Relaxed structures from a DFT study of Mo(PF3)2 adsorbed on Mo(110)

They can include metastable forms and reference structures, such as a clean host or a free molecule. Learned potentials proposed many of the starting structures, and made any amorphous part.

A slab (F6Mo65P2), relaxed in rev-vdW-DF2 with the first 32 atoms held:
73
Lattice="10.9074 0 0 -3.6358 10.2836 0 0 0 22.5" pbc="T T F"
Mo 0 0 6
Mo 2.727 0 6
Mo 5.454 0 6
Mo 8.181 0 6
Mo -0.909 2.571 6
Mo 1.818 2.571 6
Mo 4.545 2.571 6
Mo 7.272 2.571 6
Mo -1.818 5.142 6
Mo 0.909 5.142 6
Mo 3.636 5.142 6
Mo 6.363 5.142 6
Mo -2.727 7.713 6
Mo 0 7.713 6
Mo 2.727 7.713 6
Mo 5.454 7.713 6
Mo 0.909 1.285 8.226
Mo 3.636 1.285 8.226
Mo 6.363 1.285 8.226
Mo 9.089 1.285 8.226
Mo 0 3.856 8.226
Mo 2.727 3.856 8.226
Mo 5.454 3.856 8.226
Mo 8.181 3.856 8.226
Mo -0.909 6.427 8.226
Mo 1.818 6.427 8.226
Mo 4.545 6.427 8.226
Mo 7.272 6.427 8.226
Mo -1.818 8.998 8.226
Mo 0.909 8.998 8.226
Mo 3.636 8.998 8.226
Mo 6.363 8.998 8.226
Mo -1.798 5.17 10.432
Mo 1.798 10.255 10.432
Mo 2.722 0.003 10.466
Mo 10.897 0.007 10.477
Mo 4.546 2.545 10.458
Mo -0.91 2.597 10.458
Mo 1.818 2.571 10.467
Mo 7.272 2.571 10.461
Mo 0.914 5.139 10.466
Mo 3.646 5.135 10.477
Mo 6.387 5.149 10.458
Mo 0 7.713 10.47
Mo 2.731 7.709 10.466
Mo 5.454 7.713 10.467
Mo 8.177 7.717 10.466
Mo 4.52 10.277 10.458
Mo 0.936 1.279 12.614
Mo 3.616 1.268 12.605
Mo 6.35 1.269 12.645
Mo 0.02 3.874 12.605
Mo 2.7 3.863 12.614
Mo 8.192 3.873 12.646
Mo -0.915 6.419 12.588
Mo 1.82 6.426 12.609
Mo 4.53 6.451 12.614
Mo 7.282 6.452 12.604
Mo -1.82 9 12.609
Mo 0.915 9.007 12.588
Mo 3.625 8.973 12.604
Mo 6.377 8.975 12.614
Mo 9.11 1.271 12.769
Mo 5.433 3.871 12.769
Mo 7.27 2.568 14.478
P 9.636 0.886 14.963
P 4.907 4.255 14.964
F 0.025 1.421 15.723
F 3.601 3.737 15.719
F 4.977 5.663 15.71
F 5.95 9.758 15.705
F 8.596 1.596 16.12
F 5.934 3.526 16.12

A slab (F6Mo65P2), relaxed in rev-vdW-DF2 with the first 32 atoms held:
73
Lattice="10.9074 0 0 -3.6358 10.2836 0 0 0 22.5" pbc="T T F"
Mo 0 0 6
Mo 2.727 0 6
Mo 5.454 0 6
Mo 8.181 0 6
Mo -0.909 2.571 6
Mo 1.818 2.571 6
Mo 4.545 2.571 6
Mo 7.272 2.571 6
Mo -1.818 5.142 6
Mo 0.909 5.142 6
Mo 3.636 5.142 6
Mo 6.363 5.142 6
Mo -2.727 7.713 6
Mo 0 7.713 6
Mo 2.727 7.713 6
Mo 5.454 7.713 6
Mo 0.909 1.285 8.226
Mo 3.636 1.285 8.226
Mo 6.363 1.285 8.226
Mo 9.089 1.285 8.226
Mo 0 3.856 8.226
Mo 2.727 3.856 8.226
Mo 5.454 3.856 8.226
Mo 8.181 3.856 8.226
Mo -0.909 6.427 8.226
Mo 1.818 6.427 8.226
Mo 4.545 6.427 8.226
Mo 7.272 6.427 8.226
Mo -1.818 8.998 8.226
Mo 0.909 8.998 8.226
Mo 3.636 8.998 8.226
Mo 6.363 8.998 8.226
Mo -0.884 2.593 10.449
Mo 3.63 5.121 10.437
Mo 2.719 7.669 10.439
Mo 5.454 7.721 10.442
Mo 0.004 0.009 10.472
Mo 2.723 0.009 10.467
Mo 8.18 0.02 10.452
Mo 1.826 2.569 10.466
Mo 4.559 2.564 10.477
Mo 7.29 2.583 10.461
Mo 0.901 5.146 10.479
Mo 6.351 5.15 10.47
Mo 9.081 5.149 10.473
Mo -0.008 7.716 10.469
Mo 8.179 7.713 10.466
Mo 1.82 10.263 10.461
Mo 0.939 1.271 12.632
Mo 3.61 1.293 12.626
Mo -0.012 3.84 12.583
Mo 2.737 3.858 12.589
Mo 5.448 3.867 12.629
Mo 8.184 3.879 12.597
Mo -0.923 6.436 12.618
Mo 1.803 6.442 12.584
Mo 7.282 6.449 12.626
Mo -1.826 8.999 12.616
Mo 0.875 8.991 12.592
Mo 3.63 8.988 12.615
Mo 6.389 9.017 12.648
Mo 9.101 1.267 12.662
Mo 4.582 6.419 12.686
Mo 6.334 1.317 12.786
Mo 4.457 10.2 14.457
P 5.863 1.693 15.001
P 4.401 6.858 14.983
F 4.435 1.493 15.691
F 2.997 6.944 15.742
F 4.989 8.244 15.74
F 6.254 3.009 15.805
F 5.091 5.901 16.049
F 6.622 0.688 16.139

A slab (F6Mo65P2), relaxed in rev-vdW-DF2 with the first 32 atoms held:
73
Lattice="10.9074 0 0 -3.6358 10.2836 0 0 0 22.5" pbc="T T F"
Mo 0 0 6
Mo 2.727 0 6
Mo 5.454 0 6
Mo 8.181 0 6
Mo -0.909 2.571 6
Mo 1.818 2.571 6
Mo 4.545 2.571 6
Mo 7.272 2.571 6
Mo -1.818 5.142 6
Mo 0.909 5.142 6
Mo 3.636 5.142 6
Mo 6.363 5.142 6
Mo -2.727 7.713 6
Mo 0 7.713 6
Mo 2.727 7.713 6
Mo 5.454 7.713 6
Mo 0.909 1.285 8.226
Mo 3.636 1.285 8.226
Mo 6.363 1.285 8.226
Mo 9.089 1.285 8.226
Mo 0 3.856 8.226
Mo 2.727 3.856 8.226
Mo 5.454 3.856 8.226
Mo 8.181 3.856 8.226
Mo -0.909 6.427 8.226
Mo 1.818 6.427 8.226
Mo 4.545 6.427 8.226
Mo 7.272 6.427 8.226
Mo -1.818 8.998 8.226
Mo 0.909 8.998 8.226
Mo 3.636 8.998 8.226
Mo 6.363 8.998 8.226
Mo 2.727 0.009 10.442
Mo 3.661 5.164 10.449
Mo 8.175 7.692 10.437
Mo 7.263 10.24 10.439
Mo 5.452 0.001 10.466
Mo 8.172 0.004 10.469
Mo 1.817 2.591 10.452
Mo 4.549 2.58 10.472
Mo 7.268 2.58 10.467
Mo 10 2.55 10.461
Mo -1.804 5.135 10.477
Mo 6.37 5.14 10.466
Mo 0.927 5.154 10.461
Mo -0.012 7.721 10.47
Mo 2.718 7.72 10.473
Mo 5.445 7.717 10.479
Mo 0.903 1.275 12.614
Mo 3.661 1.304 12.649
Mo 6.355 1.286 12.616
Mo 9.055 1.278 12.592
Mo 5.483 3.842 12.632
Mo 8.154 3.864 12.626
Mo -0.915 6.438 12.629
Mo 1.821 6.45 12.597
Mo 4.533 6.411 12.583
Mo 7.282 6.428 12.589
Mo 0.918 9.02 12.626
Mo 3.622 9.007 12.618
Mo 6.347 9.013 12.584
Mo 2.738 3.838 12.662
Mo -1.782 8.989 12.686
Mo -0.029 3.888 12.786
Mo 1.729 2.488 14.457
P -0.503 4.266 15
P -1.982 9.431 14.981
F 2.248 0.528 15.743
F 8.978 4.06 15.69
F 7.516 9.53 15.729
F -0.117 5.584 15.803
F 0.262 3.265 16.139
F -1.311 8.468 16.053

A slab (F6Mo65P2), relaxed in rev-vdW-DF2 with the first 32 atoms held:
73
Lattice="10.9074 0 0 -3.6358 10.2836 0 0 0 22.5" pbc="T T F"
Mo 0 0 6
Mo 2.727 0 6
Mo 5.454 0 6
Mo 8.181 0 6
Mo -0.909 2.571 6
Mo 1.818 2.571 6
Mo 4.545 2.571 6
Mo 7.272 2.571 6
Mo -1.818 5.142 6
Mo 0.909 5.142 6
Mo 3.636 5.142 6
Mo 6.363 5.142 6
Mo -2.727 7.713 6
Mo 0 7.713 6
Mo 2.727 7.713 6
Mo 5.454 7.713 6
Mo 0.909 1.285 8.226
Mo 3.636 1.285 8.226
Mo 6.363 1.285 8.226
Mo 9.089 1.285 8.226
Mo 0 3.856 8.226
Mo 2.727 3.856 8.226
Mo 5.454 3.856 8.226
Mo 8.181 3.856 8.226
Mo -0.909 6.427 8.226
Mo 1.818 6.427 8.226
Mo 4.545 6.427 8.226
Mo 7.272 6.427 8.226
Mo -1.818 8.998 8.226
Mo 0.909 8.998 8.226
Mo 3.636 8.998 8.226
Mo 6.363 8.998 8.226
Mo 7.28 2.555 10.421
Mo 9.99 2.586 10.421
Mo -1.789 5.168 10.441
Mo 4.515 10.257 10.441
Mo 2.723 0.009 10.468
Mo 1.807 2.576 10.483
Mo 4.555 2.566 10.483
Mo 3.639 5.133 10.468
Mo 6.351 5.146 10.46
Mo 0.925 5.154 10.461
Mo -2.724 7.717 10.456
Mo 0.002 7.731 10.478
Mo 2.725 7.694 10.478
Mo 5.451 7.708 10.456
Mo -3.624 10.28 10.46
Mo 1.802 10.272 10.461
Mo 0.953 1.244 12.629
Mo 9.14 1.214 12.594
Mo 3.623 1.302 12.628
Mo 2.739 3.84 12.628
Mo 5.409 3.898 12.629
Mo 8.13 3.928 12.595
Mo -0.937 6.439 12.596
Mo 1.809 6.418 12.597
Mo 4.542 6.408 12.628
Mo 7.233 6.476 12.619
Mo 6.402 8.949 12.619
Mo -1.815 9.018 12.628
Mo 0.918 9.007 12.596
Mo 3.663 8.987 12.596
Mo 6.419 1.305 12.766
Mo -0.057 3.836 12.766
Mo 8.633 2.569 14.483
P 5.894 1.259 15.003
P 0.466 3.877 15.004
F 4.736 2.055 15.755
F 1.623 3.079 15.756
F 0.59 5.2 15.875
F 2.136 10.218 15.872
F 7.084 1.93 16.052
F -0.725 3.205 16.051

A slab (F6Mo65P2), relaxed in rev-vdW-DF2 with the first 32 atoms held:
73
Lattice="10.9074 0 0 -3.6358 10.2836 0 0 0 22.5" pbc="T T F"
Mo 0 0 6
Mo 2.727 0 6
Mo 5.454 0 6
Mo 8.181 0 6
Mo -0.909 2.571 6
Mo 1.818 2.571 6
Mo 4.545 2.571 6
Mo 7.272 2.571 6
Mo -1.818 5.142 6
Mo 0.909 5.142 6
Mo 3.636 5.142 6
Mo 6.363 5.142 6
Mo -2.727 7.713 6
Mo 0 7.713 6
Mo 2.727 7.713 6
Mo 5.454 7.713 6
Mo 0.909 1.285 8.226
Mo 3.636 1.285 8.226
Mo 6.363 1.285 8.226
Mo 9.089 1.285 8.226
Mo 0 3.856 8.226
Mo 2.727 3.856 8.226
Mo 5.454 3.856 8.226
Mo 8.181 3.856 8.226
Mo -0.909 6.427 8.226
Mo 1.818 6.427 8.226
Mo 4.545 6.427 8.226
Mo 7.272 6.427 8.226
Mo -1.818 8.998 8.226
Mo 0.909 8.998 8.226
Mo 3.636 8.998 8.226
Mo 6.363 8.998 8.226
Mo 4.541 2.552 10.444
Mo 0.925 5.169 10.437
Mo 6.38 5.154 10.441
Mo 4.518 10.263 10.436
Mo 2.715 0.008 10.485
Mo 5.449 -0.001 10.464
Mo -0.904 2.571 10.453
Mo 1.82 2.596 10.467
Mo 7.266 2.562 10.468
Mo -1.806 5.147 10.461
Mo 3.648 5.133 10.479
Mo -2.721 7.705 10.47
Mo -0.004 7.72 10.464
Mo 2.729 7.712 10.466
Mo 5.455 7.711 10.473
Mo 7.249 10.271 10.462
Mo 3.662 1.282 12.614
Mo 6.347 1.282 12.625
Mo 9.072 1.287 12.643
Mo -0.012 3.876 12.641
Mo 2.735 3.876 12.604
Mo 1.805 6.417 12.582
Mo 4.531 6.443 12.611
Mo 7.286 6.409 12.605
Mo -0.935 6.451 12.629
Mo -1.793 8.965 12.626
Mo 0.914 8.988 12.601
Mo 3.642 9.005 12.595
Mo 6.351 8.975 12.591
Mo 5.49 3.862 12.664
Mo 8.193 3.861 12.688
Mo 0.924 1.271 12.786
Mo -0.864 2.544 14.454
P 1.515 0.846 14.957
P 5.414 3.976 15.009
F 2.892 1.259 15.652
F -2.261 9.733 15.713
F 4.015 4.139 15.766
F 6.182 5.112 15.82
F 5.927 2.753 15.898
F 0.587 1.655 16.12
